Relaxed surfaces of PdCo2 (P-3m1)

Miller indices refer to the conventional cell with roughly a = 2.6 Å, c = 6.3 Å. A slab's termination, or an adsorbate's site, needn't be the most stable one. Unless it was free, the lattice is the bulk crystal's, which may come from another functional.

A (0001) slab (6 Co and 3 Pd atoms, net moment 12.4 μB), relaxed in r2SCAN with the first 3 atoms held:
9
Lattice="2.6125 0 0 -1.3063 2.2625 0 0 0 30.8497" pbc="T T F"
Co 0 1.508 13.392
Co 1.306 0.754 15.273
Pd 0 0 17.458
Co 0 1.508 7.182
Co 1.306 0.754 9.018
Pd 0 0 11.205
Co 0 1.508 19.645
Co 1.306 0.754 21.546
Pd 0 0 23.683

A (01-11) slab (10 Co and 5 Pd atoms, net moment 20.7 μB), relaxed in r2SCAN:
15
Lattice="2.6125 0 0 -1.3063 6.6484 0 0 0 22.8588" pbc="T T F"
Pd 0 0.168 6.939
Co 1.307 2.53 7.362
Co 0 4.601 7.433
Pd 1.307 0.772 9.218
Co 0.001 3.117 9.309
Co 1.307 5.169 9.41
Pd 0 1.54 11.429
Co 1.307 3.84 11.398
Co 0 5.888 11.461
Co 0 4.56 13.448
Co 1.305 6.611 13.55
Pd 1.306 2.308 13.641
Co 1.307 5.127 15.426
Co 1.306 0.55 15.497
Pd 0 2.912 15.92

A (01-13) slab (14 Co and 7 Pd atoms, net moment 29.3 μB), relaxed in r2SCAN:
21
Lattice="2.6125 0 0 -1.3063 9.2279 0 0 0 24.3498" pbc="T T F"
Co 0.001 4.308 7.395
Pd -0.001 7.231 7.43
Co 1.306 2.407 8.139
Pd 0 0.099 8.679
Co 1.306 5.628 8.889
Co -0.001 3.73 9.684
Co 0 7.368 10.043
Pd 1.306 1.568 10.562
Co 1.306 5.577 11.215
Co 1.306 8.771 11.605
Pd 0 3.328 12.175
Co 0 7.114 12.745
Co 1.306 1.08 13.135
Pd 1.306 5.089 13.787
Co 1.306 8.516 14.307
Co 0.001 2.927 14.665
Co 1.307 1.029 15.461
Pd 0 6.558 15.671
Co 1.307 4.25 16.21
Pd 1.307 8.653 16.919
Co -0.001 2.349 16.955

A (10-10) slab (20 Co and 10 Pd atoms, net moment 41.4 μB), relaxed in r2SCAN:
30
Lattice="2.6125 0 0 0 12.5032 0 0 0 25.5927" pbc="T T F"
Pd 0 0.568 7.022
Co 1.306 2.376 8.237
Co 1.306 8.7 8.213
Co 0 10.484 8.894
Co 0 4.23 8.971
Pd 1.306 6.379 9.098
Pd 1.306 0.085 9.335
Co 0 8.465 10.205
Co 0 2.216 10.27
Co 1.306 4.091 11.015
Co 1.306 10.354 11.02
Pd 0 6.271 11.524
Pd 0 0.012 11.71
Co 1.306 2.17 12.444
Co 1.306 8.426 12.419
Co 0 4.082 13.149
Co 0 10.329 13.173
Pd 1.306 6.24 13.882
Pd 1.306 12.484 14.069
Co 0 2.16 14.578
Co 0 8.401 14.573
Co 1.306 4.036 15.323
Co 1.306 10.29 15.387
Pd 0 6.166 16.257
Pd 0 12.376 16.495
Co 1.306 2.021 16.622
Co 1.306 8.271 16.698
Co 0 3.876 17.356
Co 0 10.055 17.38
Pd 1.306 5.683 18.571
